Relaxed surfaces of NiPd (P4/mmm)

Miller indices refer to the conventional cell with roughly a = 2.7 Å, c = 3.6 Å. A slab's termination, or an adsorbate's site, needn't be the most stable one. Unless it was free, the lattice is the bulk crystal's, which may come from another functional.

A (101) slab (7 Ni and 7 Pd atoms, net moment 9 μB), relaxed in r2SCAN:
14
Lattice="2.6897 0 0 0 4.4662 0 0 0 27.1635" pbc="T T F"
Pd 1.345 0.696 7.097
Ni 0 2.889 7.197
Ni 0 1.292 9.204
Pd 1.345 3.538 9.321
Pd 1.345 1.751 11.363
Ni 0 3.978 11.499
Pd 1.345 0.22 13.582
Ni 0 2.453 13.582
Ni 0 0.928 15.664
Pd 1.345 3.155 15.801
Pd 1.345 1.368 17.842
Ni 0 3.614 17.96
Ni 0 2.017 19.966
Pd 1.345 4.21 20.067

A (110) slab (7 Ni and 7 Pd atoms, net moment 8.9 μB), relaxed in r2SCAN:
14
Lattice="3.5655 0 0 0 3.8038 0 0 0 25.6915" pbc="T T F"
Pd 1.783 1.902 7.098
Ni 0 0 7.255
Pd 1.783 0 9.029
Ni 0 1.902 9.026
Pd 1.783 1.902 10.933
Ni 0 0 10.967
Pd 1.783 0 12.846
Ni 0 1.902 12.846
Ni 0 0 14.724
Pd 1.783 1.902 14.758
Pd 1.783 0 16.663
Ni 0 1.902 16.665
Ni 0 0 18.436
Pd 1.783 1.902 18.594

A (100) slab (12 Ni and 12 Pd atoms, net moment 15.1 μB), relaxed in r2SCAN:
24
Lattice="2.6897 0 0 0 7.1309 0 0 0 30.4183" pbc="T T F"
Ni 0 0 7.419
Pd 1.345 1.928 8.428
Pd 1.345 5.203 8.428
Ni 0 0 9.71
Ni 0 3.565 9.932
Pd 1.345 1.743 11.16
Pd 1.345 5.388 11.16
Ni 0 0 12.518
Ni 0 3.565 12.546
Pd 1.345 1.743 13.863
Pd 1.345 5.388 13.863
Ni 0 3.565 15.138
Ni 0 0 15.281
Pd 1.345 1.823 16.555
Pd 1.345 5.308 16.555
Ni 0 0 17.873
Ni 0 3.565 17.9
Pd 1.345 1.823 19.258
Pd 1.345 5.308 19.258
Ni 0 0 20.486
Ni 0 3.565 20.708
Pd 1.345 1.638 21.99
Pd 1.345 5.493 21.99
Ni 0 3.565 23

A (201) slab (18 Ni and 18 Pd atoms, net moment 23.1 μB), relaxed in r2SCAN:
36
Lattice="2.6897 0 0 0 15.2426 0 0 0 25.6049" pbc="T T F"
Ni 0 15.154 7.335
Pd 1.345 13.013 7.7
Pd 1.345 5.619 7.851
Ni 0 3.469 8.42
Ni 0 10.905 8.47
Pd 1.345 1.376 8.921
Pd 1.345 8.8 8.974
Ni 0 14.307 9.519
Ni 0 6.684 9.735
Pd 1.345 4.554 10.341
Pd 1.345 12.17 10.29
Ni 0 2.367 10.91
Ni 0 9.981 10.867
Pd 1.345 0.165 11.433
Pd 1.345 7.83 11.571
Ni 0 13.333 12.174
Ni 0 5.739 12.278
Pd 1.345 3.58 12.802
Pd 1.345 11.201 12.802
Ni 0 1.421 13.327
Ni 0 9.07 13.431
Pd 1.345 14.573 14.034
Pd 1.345 6.996 14.172
Ni 0 4.793 14.695
Ni 0 12.422 14.738
Pd 1.345 2.606 15.264
Pd 1.345 10.233 15.315
Ni 0 0.476 15.87
Ni 0 8.096 16.086
Pd 1.345 13.603 16.631
Pd 1.345 5.784 16.684
Ni 0 11.497 17.135
Ni 0 3.691 17.185
Pd 1.345 1.542 17.754
Pd 1.345 9.39 17.905
Ni 0 7.249 18.27
